Relaxed point defects in InTi3N2 (P63/mmc)

Each is one defect in a periodic cell, named by the atoms that it adds and removes. Nearby atoms may have rearranged, and its site needn't be the most stable one. Unless it was free, the lattice is the bulk crystal's, which may come from another functional.

One Ti vacancy (In18N36Ti53), relaxed in r2SCAN:
107
Lattice="-9.1635 0 0 4.5817 -7.9358 0 0 0 18.8239" pbc="T T T"
Ti 0 -5.296 0.022
Ti -7.631 -2.642 0.022
Ti -1.532 -2.642 0.022
Ti -4.582 -7.897 0.053
Ti -6.076 -5.31 0.053
Ti -3.088 -5.31 0.053
N -2.998 -7.087 1.217
N 0 -7.054 1.244
N 2.998 -7.087 1.217
N -4.582 -4.344 1.217
N -6.109 -1.764 1.244
N -3.054 -1.764 1.244
N -1.545 -4.419 1.259
N 1.545 -4.419 1.259
N 0 -1.743 1.259
Ti -1.557 -6.197 2.278
Ti 1.557 -6.197 2.278
Ti -6.072 -3.541 2.278
Ti -3.091 -3.541 2.278
Ti 0 -3.527 2.29
Ti -4.582 -0.882 2.304
Ti -7.63 -0.843 2.278
Ti -1.534 -0.843 2.278
In -4.582 -7.919 4.669
In -1.539 -7.929 4.7
In 1.539 -7.929 4.7
In -6.095 -5.299 4.669
In -3.069 -5.299 4.669
In 0 -5.294 4.696
In -4.582 -2.659 4.7
In -7.633 -2.644 4.696
In -1.53 -2.644 4.696
Ti -4.582 -6.172 7.094
Ti -1.527 -6.17 7.114
Ti 1.527 -6.17 7.114
Ti -6.111 -3.528 7.114
Ti -3.052 -3.528 7.114
Ti 0 -3.527 7.086
Ti -7.638 -0.883 7.114
Ti -4.582 -0.882 7.099
Ti -1.525 -0.883 7.114
N -3.055 -7.054 8.167
N 0 -7.054 8.168
N 3.055 -7.054 8.167
N -4.582 -4.41 8.167
N -1.526 -4.408 8.171
N 1.526 -4.408 8.171
N -6.109 -1.763 8.168
N -3.055 -1.763 8.168
N 0 -1.765 8.171
Ti -4.582 -7.934 9.413
Ti -6.107 -5.292 9.413
Ti -3.056 -5.292 9.413
Ti 0 -5.287 9.412
Ti -4.582 -2.643 9.413
Ti -1.524 -2.647 9.412
Ti 1.524 -2.647 9.412
Ti -6.107 -0.001 9.413
Ti -3.057 -0.001 9.413
N -4.582 -6.172 10.654
N -1.528 -6.172 10.654
N 1.528 -6.172 10.654
N -6.109 -3.527 10.654
N -3.054 -3.527 10.654
N 0 -3.527 10.652
N -7.637 -0.882 10.654
N -4.582 -0.882 10.652
N -1.527 -0.882 10.654
Ti -3.054 -7.054 11.717
Ti 0 -7.055 11.72
Ti 3.054 -7.054 11.717
Ti -4.582 -4.409 11.717
Ti -1.527 -4.409 11.72
Ti 1.527 -4.409 11.72
Ti -6.109 -1.763 11.72
Ti -3.055 -1.763 11.72
Ti 0 -1.764 11.72
In -1.532 -7.933 14.122
In 1.532 -7.933 14.122
In -3.055 -5.291 14.128
In 0 -5.287 14.125
In 3.055 -5.291 14.128
In -4.582 -2.651 14.122
In -1.524 -2.647 14.125
In 1.524 -2.647 14.125
In 0 0.001 14.128
Ti -3.06 -7.051 16.544
Ti 3.06 -7.051 16.544
Ti 0 -7.048 16.516
Ti -4.582 -4.415 16.544
Ti -1.531 -4.411 16.541
Ti 1.531 -4.411 16.541
Ti -6.114 -1.766 16.516
Ti -3.05 -1.766 16.516
Ti 0 -1.759 16.541
N -4.582 -6.172 17.624
N -1.534 -6.172 17.595
N 1.534 -6.172 17.595
N -6.106 -3.533 17.595
N -3.058 -3.533 17.595
N 0 -3.527 17.585
N -7.64 -0.876 17.595
N -4.582 -0.882 17.551
N -1.524 -0.876 17.595
Ti -4.582 -2.61 18.772
Ti -6.079 -0.017 18.772
Ti -3.085 -0.017 18.772

One N vacancy (In18N35Ti54), relaxed in r2SCAN:
107
Lattice="-9.1635 0 0 4.5817 -7.9358 0 0 0 18.8239" pbc="T T T"
Ti -3.055 -5.291 0
Ti 0 -5.29 0.004
Ti 3.055 -5.291 0
Ti -4.582 -2.646 0.001
Ti -1.527 -2.645 0.004
Ti 1.527 -2.645 0.004
Ti -6.11 0 0.001
Ti -3.054 0 0.001
Ti 0 0.001 0
N -3.055 -7.054 1.24
N 0 -7.053 1.243
N 3.055 -7.054 1.24
N -4.582 -4.409 1.24
N -1.528 -4.409 1.242
N 1.528 -4.409 1.242
N -6.11 -1.764 1.243
N -3.054 -1.764 1.243
N 0 -1.763 1.242
Ti -4.582 -6.172 2.305
Ti -1.529 -6.172 2.305
Ti 1.529 -6.172 2.305
Ti -6.108 -3.528 2.305
Ti -3.055 -3.528 2.305
Ti 0 -3.527 2.308
Ti -7.637 -0.881 2.305
Ti -4.582 -0.882 2.301
Ti -1.526 -0.881 2.305
In -4.582 -7.933 4.709
In -6.106 -5.292 4.709
In -3.057 -5.292 4.709
In 0 -5.287 4.704
In -4.582 -2.642 4.705
In -1.524 -2.647 4.704
In 1.524 -2.647 4.704
In -6.106 -0.002 4.705
In -3.057 -0.002 4.705
Ti -4.582 -6.172 7.141
Ti -1.526 -6.174 7.099
Ti 1.526 -6.174 7.099
Ti -6.108 -3.525 7.099
Ti -3.055 -3.525 7.099
Ti 0 -3.527 7.1
Ti -7.634 -0.882 7.099
Ti -4.582 -0.882 7.127
Ti -1.529 -0.882 7.099
N -3.055 -7.054 8.189
N 0 -7.059 8.169
N 3.055 -7.054 8.189
N -4.582 -4.409 8.189
N -1.532 -4.412 8.175
N 1.532 -4.412 8.175
N -6.104 -1.761 8.169
N -3.059 -1.761 8.169
N 0 -1.758 8.175
Ti -1.538 -7.93 9.421
Ti 1.538 -7.93 9.421
Ti -3.006 -5.263 9.354
Ti 0 -5.3 9.426
Ti 3.006 -5.263 9.354
Ti -4.582 -2.657 9.421
Ti -7.628 -2.641 9.426
Ti -1.535 -2.641 9.426
Ti 0 -0.056 9.354
N -1.525 -6.178 10.644
N 1.525 -6.178 10.644
N -6.106 -3.522 10.644
N -3.058 -3.522 10.644
N -7.63 -0.881 10.644
N -4.582 -0.882 10.641
N -1.533 -0.881 10.644
N 0 -3.527 10.659
Ti -3.024 -7.072 11.728
Ti 0 -7.076 11.73
Ti 3.024 -7.072 11.728
Ti -4.582 -4.373 11.728
Ti -1.553 -4.424 11.693
Ti 1.553 -4.424 11.693
Ti -6.09 -1.752 11.73
Ti -3.074 -1.752 11.73
Ti 0 -1.733 11.693
In -4.582 -7.93 14.118
In -6.104 -5.293 14.118
In -3.059 -5.293 14.118
In 0 -5.289 14.113
In -4.582 -2.647 14.125
In -1.526 -2.646 14.113
In 1.526 -2.646 14.113
In -6.11 0.001 14.125
In -3.053 0.001 14.125
Ti -3.053 -7.055 16.519
Ti 0 -7.052 16.524
Ti 3.053 -7.055 16.519
Ti -4.582 -4.407 16.519
Ti -1.525 -4.407 16.525
Ti 1.525 -4.407 16.525
Ti -6.111 -1.765 16.524
Ti -3.053 -1.765 16.524
Ti 0 -1.767 16.525
N -4.582 -6.172 17.581
N -1.528 -6.171 17.583
N 1.528 -6.171 17.583
N -6.11 -3.528 17.583
N -3.054 -3.528 17.583
N 0 -3.527 17.587
N -7.637 -0.882 17.583
N -4.582 -0.882 17.583
N -1.526 -0.882 17.583
